Relaxed crystal structures

SbAs3 (Cm), relaxed in r2SCAN+rVV10:
{"group": "Cm", "cell": {"a": 11.409, "b": 3.815, "c": 4.687, "beta": 91.17}, "sites": [["Sb", "2a", 0.125, 0, 0.045], ["As", "2a", 0.3971, 0, 0.5362], ["As", "2a", 0.6071, 0, 0.4332], ["As", "2a", 0.8973, 0, 0.8868]]}

PtSbAs (P213), relaxed in r2SCAN+rVV10:
{"group": "P2_13", "cell": {"a": 6.238}, "sites": [["Pt", "4a", 0.9911, 0.9911, 0.9911], ["As", "4a", 0.3789, 0.3789, 0.3789], ["Sb", "4a", 0.6201, 0.6201, 0.6201]]}

OsSbAs (Pmn21), relaxed in r2SCAN+rVV10:
{"group": "Pmn2_1", "cell": {"a": 3.131, "b": 5.682, "c": 6.451}, "sites": [["Os", "2a", 0, 0.729, 0], ["Sb", "2a", 0, 0.9201, 0.3691], ["As", "2a", 0, 0.5669, 0.6437]]}

Ir2Sb3As3 (R-3), relaxed in r2SCAN+rVV10:
{"group": "R-3", "cell": {"a": 12.583, "c": 15.407}, "sites": [["Ir", "6c", 0, 0, 0.2439], ["Ir", "18f", 0.1692, 0.334, 0.0881], ["As", "18f", 0.8347, 0.0117, 0.1645], ["Sb", "18f", 0.9329, 0.2121, 0.0665], ["Sb", "18f", 0.8371, 0.0185, 0.664], ["As", "18f", 0.9375, 0.2161, 0.5631]]}

Pt2SbAs3 (P21), relaxed in r2SCAN+rVV10:
{"group": "P2_1", "cell": {"a": 6.121, "b": 6.12, "c": 6.124, "beta": 91.11}, "sites": [["Pt", "2a", 0.9913, 0.996, 0.7519], ["Pt", "2a", 0.5001, 0.0052, 0.2388], ["As", "2a", 0.377, 0.3771, 0.1247], ["Sb", "2a", 0.6206, 0.6176, 0.3702], ["As", "2a", 0.1149, 0.6145, 0.6382], ["As", "2a", 0.8841, 0.3819, 0.8669]]}

In4SbAs3 (Pmn21), relaxed in r2SCAN+rVV10:
{"group": "Pmn2_1", "cell": {"a": 8.731, "b": 7.559, "c": 7.187}, "sites": [["Sb", "2a", 0, 0.8353, 0], ["As", "2a", 0, 0.1728, 0.4997], ["As", "4b", 0.2514, 0.3347, -0.0011], ["In", "2a", 0, 0.8388, 0.3916], ["In", "2a", 0, 0.1843, 0.8676], ["In", "4b", 0.24, 0.3402, 0.367]]}

In4SbAs3 (Cmcm), relaxed in r2SCAN+rVV10:
{"group": "Cmcm", "cell": {"a": 10.543, "b": 10.805, "c": 8.78}, "sites": [["Sb", "4c", 0, 0.1831, 0.25], ["As", "4c", 0, 0.8164, 0.25], ["As", "8e", 0.3191, 0, 0], ["In", "8g", 0.1818, 0.9901, 0.25], ["In", "8f", 0, 0.3281, 0.988]]}

In4SbAs3 (P21/m), relaxed in r2SCAN+rVV10:
{"group": "P2_1/m", "cell": {"a": 7.107, "b": 8.779, "c": 7.541, "beta": 88.75}, "sites": [["Sb", "2e", 0.2514, 0.25, 0.1159], ["As", "2e", 0.7569, 0.25, 0.8733], ["As", "4f", 0.7408, 0.0008, 0.377], ["In", "2e", 0.8671, 0.25, 0.2177], ["In", "2e", 0.1137, 0.25, 0.7606], ["In", "4f", 0.384, 0.9887, 0.2833]]}

PtSbAs (Pca21), relaxed in r2SCAN+rVV10:
{"group": "Pca2_1", "cell": {"a": 6.242, "b": 6.235, "c": 6.242}, "sites": [["Pt", "4a", 0.9917, 0.2622, 0.003], ["Sb", "4a", 0.6182, 0.8651, 0.618], ["As", "4a", 0.3773, 0.6247, 0.377]]}

PtSbAs (Pbca), relaxed in r2SCAN+rVV10:
{"group": "Pbca", "cell": {"a": 6.243, "b": 6.338, "c": 12.516}, "sites": [["Pt", "8c", 0.0068, 0.1779, 0.377], ["Sb", "8c", 0.1156, 0.0648, 0.179], ["As", "8c", 0.8699, 0.3162, 0.0668]]}
